Relaxed surfaces of CoNi3Ga4 (Im-3m)

Miller indices refer to the conventional cell with roughly a = 5.7 Å. A slab's termination, or an adsorbate's site, needn't be the most stable one. Unless it was free, the lattice is the bulk crystal's, which may come from another functional.

A (110) slab (3 Co, 12 Ga and 9 Ni atoms, net moment 4.3 μB), relaxed in r2SCAN with the first 12 atoms held:
24
Lattice="4.9873 0 0 -1.6624 4.7021 0 0 0 24.2004" pbc="T T F"
Ga 2.494 0 5.603
Ga -0.831 2.351 5.603
Ni 1.662 2.351 5.848
Co 0 0 5.851
Ga 0.832 1.176 7.777
Ni 3.32 1.179 7.833
Ni 0.005 3.523 7.833
Ga 2.493 3.526 7.777
Ni 0 0 9.832
Ga 2.494 0 9.832
Ga -0.831 2.351 9.832
Co 1.662 2.351 9.832
Ga 0.832 1.176 11.865
Ni 3.323 1.177 11.865
Ni 0.002 3.525 11.865
Ga 2.493 3.526 11.865
Co 0 0 13.852
Ga 2.494 0 13.92
Ga -0.831 2.351 13.92
Ni 1.662 2.351 13.877
Ni 3.332 1.171 15.845
Ni -0.007 3.532 15.845
Ga 0.831 1.176 16.092
Ga 2.494 3.527 16.092

A (110) slab with H added as an adsorbate (9 Co, 36 Ga, 1 H and 27 Ni atoms, net moment 13.4 μB), relaxed in r2SCAN with the first 36 atoms held:
73
Lattice="-6.6498 4.7021 0 -1.6624 -9.4042 0 0 0 24.2004" pbc="T T F"
Ga -2.494 -7.053 5.603
Ga -5.819 -4.702 5.603
Ga -0.831 -4.702 5.603
Ga -4.156 -2.351 5.603
Ga -2.494 0 5.603
Ga -5.819 2.351 5.603
Ni -6.65 -2.351 5.848
Ni -1.662 -2.351 5.848
Ni -3.325 2.351 5.848
Co -3.325 -4.702 5.851
Co -4.987 0 5.851
Co 0 0 5.851
Ga -4.157 -5.878 7.777
Ni -1.658 -5.881 7.833
Ga -7.481 -3.526 7.777
Ni -4.992 -3.523 7.833
Ga -2.493 -3.526 7.777
Ga -5.819 -1.176 7.777
Ni -3.32 -1.179 7.833
Ga -0.832 -1.176 7.777
Ni -6.654 1.179 7.833
Ga -4.156 1.176 7.777
Ni -1.667 1.179 7.833
Ni -4.983 3.523 7.833
Ga -2.494 -7.053 9.832
Ga -5.819 -4.702 9.832
Ni -3.325 -4.702 9.832
Ga -0.831 -4.702 9.832
Co -6.65 -2.351 9.832
Ga -4.156 -2.351 9.832
Co -1.662 -2.351 9.832
Ni -4.987 0 9.832
Ga -2.494 0 9.832
Ni 0 0 9.832
Ga -5.819 2.351 9.832
Co -3.325 2.351 9.832
Ni -3.321 -8.216 11.856
Ni -6.646 -5.879 11.857
Ga -4.158 -5.879 11.87
Ni -1.66 -5.884 11.864
Ga -7.479 -3.526 11.868
Ni -4.988 -3.521 11.864
Ga -2.492 -3.526 11.87
Ga -5.82 -1.177 11.868
Ni -3.328 -1.189 11.856
Ga -0.834 -1.176 11.862
Ni -6.654 1.176 11.858
Ga -4.153 1.175 11.863
Ga -5.812 -4.694 13.913
Co -3.324 -4.703 13.852
Ga -0.837 -4.712 13.914
Ni -6.649 -2.352 13.874
Ni -1.66 -2.344 13.891
Co -4.985 0 13.859
Ga -2.493 0 13.872
Co -0.002 -0.006 13.857
Ga -5.815 2.349 13.899
Ni -3.322 2.345 13.893
Ga -2.499 -7.064 13.951
Ga -4.148 -2.343 13.951
Ni -6.638 -5.843 15.84
Ni -6.666 1.145 15.839
Ni -1.671 -5.872 15.857
Ni -4.979 -3.535 15.856
Ni -3.291 -1.075 15.884
Ni -1.713 1.087 15.884
Ga -0.756 -1.235 16.036
Ga -4.228 1.232 16.039
Ga -4.147 -5.882 16.093
Ga -7.484 -3.514 16.086
Ga -2.505 -3.524 16.085
Ga -5.816 -1.186 16.091
H -2.344 -0.112 16.863

A (110) slab with H added as an adsorbate (9 Co, 36 Ga, 1 H and 27 Ni atoms, net moment 13.6 μB), relaxed in r2SCAN with the first 36 atoms held:
73
Lattice="-6.6498 4.7021 0 -1.6624 -9.4042 0 0 0 24.2004" pbc="T T F"
Ga -4.156 -5.877 5.605
Ga -7.481 -3.527 5.605
Ga -2.494 -3.527 5.605
Ga -5.818 -1.175 5.605
Ga -0.831 -1.175 5.605
Ga -4.156 1.175 5.605
Ni -1.669 -5.873 5.852
Ni -4.981 -3.531 5.852
Ni -3.331 -1.171 5.852
Ni -6.643 1.171 5.852
Ni -1.656 1.171 5.852
Ni -4.994 3.531 5.852
Ga -2.494 -7.053 7.777
Ga -5.819 -4.702 7.777
Co -3.325 -4.702 7.845
Ga -0.831 -4.702 7.777
Ni -6.65 -2.351 7.82
Ga -4.156 -2.351 7.777
Ni -1.662 -2.351 7.82
Co -4.987 0 7.845
Ga -2.494 0 7.777
Co 0 0 7.845
Ga -5.819 2.351 7.777
Ni -3.325 2.351 7.82
Ga -4.156 -5.878 9.832
Ni -1.662 -5.878 9.832
Ga -7.481 -3.527 9.832
Ni -4.987 -3.527 9.832
Ga -2.494 -3.527 9.832
Ga -5.819 -1.176 9.832
Ni -3.325 -1.176 9.832
Ga -0.831 -1.176 9.832
Ni -6.65 1.176 9.832
Ga -4.156 1.176 9.832
Ni -1.662 1.176 9.832
Ni -4.987 3.527 9.832
Co -4.988 -7.052 11.862
Ga -2.493 -7.052 11.868
Ni -8.309 -4.696 11.853
Ga -5.819 -4.702 11.87
Ni -3.323 -4.7 11.863
Co -6.65 -2.352 11.861
Ga -4.156 -2.35 11.871
Co -1.666 -2.357 11.859
Ga -7.479 0 11.872
Ni -4.988 -0.001 11.86
Ga -2.493 -0.001 11.866
Ga -5.82 2.351 11.863
Ni -3.325 -8.223 13.876
Ga -4.15 -5.868 13.916
Ni -1.657 -5.881 13.869
Ga -7.484 -3.535 13.931
Ni -4.991 -3.524 13.869
Ga -2.487 -3.522 13.937
Ga -5.823 -1.182 13.913
Ni -3.313 -1.183 13.884
Ga -0.83 -1.169 13.878
Ni -6.652 1.191 13.883
Ga -4.15 1.17 13.903
Ni -4.987 3.516 13.877
Ni -4.967 -7.022 15.848
Co -5.006 -0.017 15.844
Co -3.326 -4.702 15.862
Ni -6.655 -2.358 15.852
Ni -1.632 -2.279 15.885
Co -0.05 -0.054 15.857
Ga -5.737 2.312 16.046
Ga -2.482 -7.064 16.113
Ga -5.837 -4.693 16.108
Ga -0.84 -4.701 16.093
Ga -4.157 -2.357 16.097
Ga -2.549 0.056 16.052
H -0.624 -1.325 16.819

A (110) slab with H added as an adsorbate (9 Co, 36 Ga, 1 H and 27 Ni atoms, net moment 13 μB), relaxed in r2SCAN with the first 36 atoms held:
73
Lattice="-6.6498 4.7021 0 -1.6624 -9.4042 0 0 0 24.2004" pbc="T T F"
Ga -4.156 -5.877 5.605
Ga -7.481 -3.527 5.605
Ga -2.494 -3.527 5.605
Ga -5.818 -1.175 5.605
Ga -0.831 -1.175 5.605
Ga -4.156 1.175 5.605
Ni -1.669 -5.873 5.852
Ni -4.981 -3.531 5.852
Ni -3.331 -1.171 5.852
Ni -6.643 1.171 5.852
Ni -1.656 1.171 5.852
Ni -4.994 3.531 5.852
Ga -2.494 -7.053 7.777
Ga -5.819 -4.702 7.777
Co -3.325 -4.702 7.845
Ga -0.831 -4.702 7.777
Ni -6.65 -2.351 7.82
Ga -4.156 -2.351 7.777
Ni -1.662 -2.351 7.82
Co -4.987 0 7.845
Ga -2.494 0 7.777
Co 0 0 7.845
Ga -5.819 2.351 7.777
Ni -3.325 2.351 7.82
Ga -4.156 -5.878 9.832
Ni -1.662 -5.878 9.832
Ga -7.481 -3.527 9.832
Ni -4.987 -3.527 9.832
Ga -2.494 -3.527 9.832
Ga -5.819 -1.176 9.832
Ni -3.325 -1.176 9.832
Ga -0.831 -1.176 9.832
Ni -6.65 1.176 9.832
Ga -4.156 1.176 9.832
Ni -1.662 1.176 9.832
Ni -4.987 3.527 9.832
Ga -2.493 -7.055 11.869
Ga -5.82 -4.702 11.868
Ni -3.327 -4.705 11.855
Ga -0.831 -4.703 11.862
Co -6.65 -2.351 11.864
Ga -4.156 -2.351 11.862
Co -1.662 -2.351 11.864
Ni -4.985 0.003 11.855
Ga -2.492 0 11.868
Ni 0 0 11.856
Ga -5.819 2.353 11.868
Co -3.325 2.351 11.873
Ga -4.151 -5.873 13.916
Ni -1.652 -5.88 13.865
Ga -7.474 -3.518 13.915
Ni -4.992 -3.517 13.863
Ga -2.501 -3.537 13.913
Ga -5.811 -1.165 13.913
Ni -3.319 -1.185 13.865
Ga -0.837 -1.185 13.915
Ni -6.66 1.177 13.863
Ga -4.159 1.17 13.916
Ni -1.654 1.17 13.884
Ni -4.992 3.53 13.883
Ni -1.679 -2.371 15.835
Ni -6.636 -2.329 15.835
Ni -3.326 2.352 15.836
Co -6.648 4.701 15.845
Co -3.33 -4.709 15.859
Co -4.983 0.008 15.859
Ga -2.491 -7.072 16.088
Ga -5.836 -4.704 16.084
Ga -0.832 -4.701 16.1
Ga -4.157 -2.351 16.101
Ga -2.475 0.004 16.087
Ga -5.823 2.368 16.085
H -6.615 4.677 17.326

A (110) slab with S added as an adsorbate (9 Co, 36 Ga, 27 Ni and 1 S atoms, net moment 13.5 μB), relaxed in r2SCAN with the first 36 atoms held:
73
Lattice="-6.6498 4.7021 0 -1.6624 -9.4042 0 0 0 24.2004" pbc="T T F"
Ga -4.156 -5.877 5.605
Ga -7.481 -3.527 5.605
Ga -2.494 -3.527 5.605
Ga -5.818 -1.175 5.605
Ga -0.831 -1.175 5.605
Ga -4.156 1.175 5.605
Ni -1.669 -5.873 5.852
Ni -4.981 -3.531 5.852
Ni -3.331 -1.171 5.852
Ni -6.643 1.171 5.852
Ni -1.656 1.171 5.852
Ni -4.994 3.531 5.852
Ga -2.494 -7.053 7.777
Ga -5.819 -4.702 7.777
Co -3.325 -4.702 7.845
Ga -0.831 -4.702 7.777
Ni -6.65 -2.351 7.82
Ga -4.156 -2.351 7.777
Ni -1.662 -2.351 7.82
Co -4.987 0 7.845
Ga -2.494 0 7.777
Co 0 0 7.845
Ga -5.819 2.351 7.777
Ni -3.325 2.351 7.82
Ga -4.156 -5.878 9.832
Ni -1.662 -5.878 9.832
Ga -7.481 -3.527 9.832
Ni -4.987 -3.527 9.832
Ga -2.494 -3.527 9.832
Ga -5.819 -1.176 9.832
Ni -3.325 -1.176 9.832
Ga -0.831 -1.176 9.832
Ni -6.65 1.176 9.832
Ga -4.156 1.176 9.832
Ni -1.662 1.176 9.832
Ni -4.987 3.527 9.832
Ga -2.494 -7.055 11.856
Ga -5.831 -4.718 11.877
Ni -3.317 -4.691 11.857
Co -6.656 -2.364 11.856
Ga -4.154 -2.35 11.86
Co -1.656 -2.348 11.869
Ga -7.469 0.009 11.874
Ni -4.978 -0.002 11.854
Ga -2.488 -0.005 11.873
Ni -0.007 -0.006 11.866
Co -3.326 2.346 11.861
Ga -5.818 2.352 11.876
Ni -1.658 -5.878 13.845
Ni -4.997 -3.527 13.845
Ni -3.313 -8.211 13.878
Ga -4.145 -5.858 13.879
Ga -7.484 -3.542 13.924
Ga -2.481 -3.518 13.929
Ga -5.829 -1.186 13.879
Ni -3.319 -1.196 13.891
Ga -0.828 -1.18 13.941
Ni -6.633 1.2 13.918
Ga -4.144 1.157 13.892
Ni -4.996 3.481 13.936
Ni -4.936 -6.995 15.81
Co -3.335 -4.698 15.837
Ni -6.659 -2.34 15.83
Co -5.019 -0.062 15.812
Ni -1.798 -2.285 15.936
Co -0.109 0.064 15.903
Ga -2.597 0.085 16.033
Ga -2.486 -7.012 16.122
Ga -5.837 -4.677 16.051
Ga -0.852 -4.703 16.053
Ga -4.22 -2.375 16.115
Ga -5.647 2.237 16.158
S -0.484 -1.43 17.532

A (110) slab with S added as an adsorbate (9 Co, 36 Ga, 27 Ni and 1 S atoms, net moment 12.9 μB), relaxed in r2SCAN with the first 36 atoms held:
73
Lattice="-6.6498 4.7021 0 -1.6624 -9.4042 0 0 0 24.2004" pbc="T T F"
Ga -2.494 -7.053 5.603
Ga -5.819 -4.702 5.603
Ga -0.831 -4.702 5.603
Ga -4.156 -2.351 5.603
Ga -2.494 0 5.603
Ga -5.819 2.351 5.603
Ni -6.65 -2.351 5.848
Ni -1.662 -2.351 5.848
Ni -3.325 2.351 5.848
Co -3.325 -4.702 5.851
Co -4.987 0 5.851
Co 0 0 5.851
Ga -4.157 -5.878 7.777
Ni -1.658 -5.881 7.833
Ga -7.481 -3.526 7.777
Ni -4.992 -3.523 7.833
Ga -2.493 -3.526 7.777
Ga -5.819 -1.176 7.777
Ni -3.32 -1.179 7.833
Ga -0.832 -1.176 7.777
Ni -6.654 1.179 7.833
Ga -4.156 1.176 7.777
Ni -1.667 1.179 7.833
Ni -4.983 3.523 7.833
Ga -2.494 -7.053 9.832
Ga -5.819 -4.702 9.832
Ni -3.325 -4.702 9.832
Ga -0.831 -4.702 9.832
Co -6.65 -2.351 9.832
Ga -4.156 -2.351 9.832
Co -1.662 -2.351 9.832
Ni -4.987 0 9.832
Ga -2.494 0 9.832
Ni 0 0 9.832
Ga -5.819 2.351 9.832
Co -3.325 2.351 9.832
Ni -3.321 -1.176 11.849
Ni -6.653 1.176 11.849
Ni -3.315 -8.207 11.867
Ni -6.642 -5.874 11.858
Ga -4.152 -5.882 11.878
Ni -1.672 -5.899 11.867
Ga -7.485 -3.522 11.878
Ni -4.995 -3.53 11.858
Ga -2.499 -3.538 11.864
Ga -5.829 -1.188 11.869
Ga -0.826 -1.164 11.864
Ga -4.145 1.188 11.869
Ni -1.662 -2.351 13.844
Co -4.987 0 13.831
Co -1.661 -9.397 13.882
Ni -4.974 -7.044 13.928
Ga -5.819 -4.702 13.881
Co -3.326 -4.71 13.882
Ni -6.663 -2.36 13.928
Ga -4.161 -2.354 13.889
Ga -7.476 0.009 13.88
Ga -2.498 -0.009 13.88
Ga -5.814 2.354 13.889
Ga -2.494 -7.053 14.016
Ni -4.987 -3.511 15.831
Ni -3.347 -1.183 15.819
Ni -6.627 1.183 15.819
Ni -4.987 3.511 15.831
Ni -1.556 -5.662 15.915
Ni -1.769 0.959 15.915
Ga -4.195 -5.833 16.091
Ga -7.443 -3.571 16.091
Ga -2.503 -3.454 16.094
Ga -5.777 -1.16 16.094
Ga -0.822 -1.248 16.094
Ga -4.198 1.16 16.094
S -2.494 -7.053 17.407
